Relaxed structures: Zn0.125Cd0.875Te/Cd0.375Mg0.625Se0.125Te0.875 on Zn0.25Cd0.75Te(001)

Each layer is strained to the substrate's lattice, and an alloy is one quasirandom cell.

Bulk Cd0.375Mg0.625Se0.125Te0.875, strained in its (001) plane (6 Cd, 10 Mg, 2 Se and 14 Te atoms), relaxed in r2SCAN+rVV10:
32
Lattice="9.0764 0 0 0 9.0764 0 0 0 12.827" pbc="T T T"
Cd 8.983 4.55 0.907
Cd 4.638 9.062 0.883
Cd 8.972 9.061 0.909
Mg 4.679 4.564 0.971
Te 2.297 4.546 2.428
Te 2.27 9.069 2.446
Se 6.785 4.541 2.471
Se 6.801 9.073 2.486
Mg 6.801 2.268 3.811
Mg 6.805 6.808 3.806
Mg 2.272 2.273 4.012
Mg 2.27 6.805 4.034
Te 4.589 2.269 5.539
Te 9.023 2.291 5.517
Te 4.595 6.807 5.539
Te 9.018 6.77 5.521
Mg 4.538 0.001 7.155
Mg 4.543 4.537 7.158
Mg 9.074 4.526 7.171
Cd 9.062 9.071 7.165
Te 2.273 4.567 8.79
Te 6.806 4.571 8.771
Te 2.293 9.052 8.817
Te 6.767 9.051 8.807
Cd 6.786 2.283 10.407
Mg 6.798 6.8 10.42
Cd 2.284 2.279 10.468
Mg 2.28 6.801 10.473
Te 9.045 6.807 12.043
Te 4.569 2.322 12.138
Te 9.041 2.267 12.088
Te 4.572 6.76 12.08

A superlattice of the two layers (29 Cd, 15 Mg, 4 Se, 44 Te and 4 Zn atoms), relaxed in r2SCAN:
96
Lattice="9.0764 0 0 0 9.0764 0 0 0 38.876" pbc="T T T"
Cd 4.591 0.027 0.778
Zn 9.017 0.035 0.781
Cd 4.602 4.512 0.771
Cd 9.018 4.52 0.76
Te 2.164 0.011 2.264
Te 6.905 0.106 2.425
Te 2.271 4.535 2.356
Te 6.812 4.43 2.521
Cd 2.259 2.246 4.003
Zn 6.832 2.244 4.03
Cd 2.25 6.838 3.98
Cd 6.821 6.832 4.02
Te 4.639 2.255 5.569
Te 8.986 2.267 5.597
Te 0.011 6.806 5.69
Te 4.523 6.81 5.662
Cd 4.552 0.022 7.308
Cd 9.063 0.025 7.316
Cd 4.553 4.506 7.314
Cd 9.064 4.509 7.324
Te 2.269 0.006 8.976
Te 2.263 4.532 9.003
Te 6.816 4.537 9.031
Te 6.808 9.074 9.003
Cd 2.239 2.254 10.674
Cd 6.837 2.252 10.692
Cd 2.237 6.824 10.687
Cd 6.833 6.821 10.701
Te 4.532 2.269 12.311
Te 4.538 6.805 12.342
Te 0.007 2.167 12.411
Te 9.07 6.917 12.442
Cd 4.547 0.015 14.001
Zn 9.065 0.023 13.995
Cd 4.553 4.52 13.997
Cd 9.071 4.528 13.981
Te 2.165 0.001 15.547
Te 6.909 0.105 15.582
Te 2.27 4.539 15.648
Te 6.817 4.43 15.68
Zn 6.833 2.24 17.194
Cd 6.819 6.835 17.171
Cd 2.268 2.238 17.283
Cd 2.258 6.839 17.278
Te 4.693 2.276 18.78
Te 8.942 2.256 18.805
Te 4.584 6.787 18.891
Te 9.031 6.815 18.913
Cd 4.662 0.027 20.496
Cd 8.952 0.029 20.546
Mg 4.707 4.505 20.492
Cd 8.962 4.505 20.52
Te 2.325 4.508 21.985
Te 2.28 0.023 22.05
Se 6.794 0.008 22.142
Se 6.757 4.524 22.082
Mg 6.792 6.796 23.43
Mg 6.792 2.275 23.457
Mg 2.28 2.285 23.647
Mg 2.281 6.786 23.588
Te 9.028 2.301 25.149
Te 4.577 6.804 25.148
Te 9.036 6.764 25.11
Te 4.586 2.274 25.185
Mg 4.543 4.549 26.788
Mg 9.069 4.543 26.797
Mg 4.538 9.069 26.776
Cd 9.065 9.059 26.785
Te 2.271 4.576 28.416
Te 6.803 4.582 28.404
Te 2.299 9.046 28.449
Te 6.765 9.043 28.438
Cd 6.781 2.286 30.046
Cd 2.287 2.285 30.099
Mg 2.286 6.798 30.113
Mg 6.786 6.799 30.074
Te 9.045 2.274 31.73
Te 4.563 6.747 31.738
Te 9.049 6.805 31.675
Te 4.564 2.326 31.795
Cd 8.992 4.559 33.386
Cd 4.626 9.057 33.369
Cd 8.986 9.058 33.375
Mg 4.666 4.56 33.473
Te 2.264 9.056 34.947
Se 6.81 9.065 34.947
Te 2.276 4.561 34.965
Se 6.797 4.551 34.965
Mg 6.833 2.254 36.271
Mg 6.832 6.824 36.308
Mg 2.237 2.26 36.519
Mg 2.234 6.82 36.589
Te 4.604 2.269 37.941
Te 4.617 6.808 38.004
Te 9.002 2.169 38.05
Te 8.983 6.918 38.113
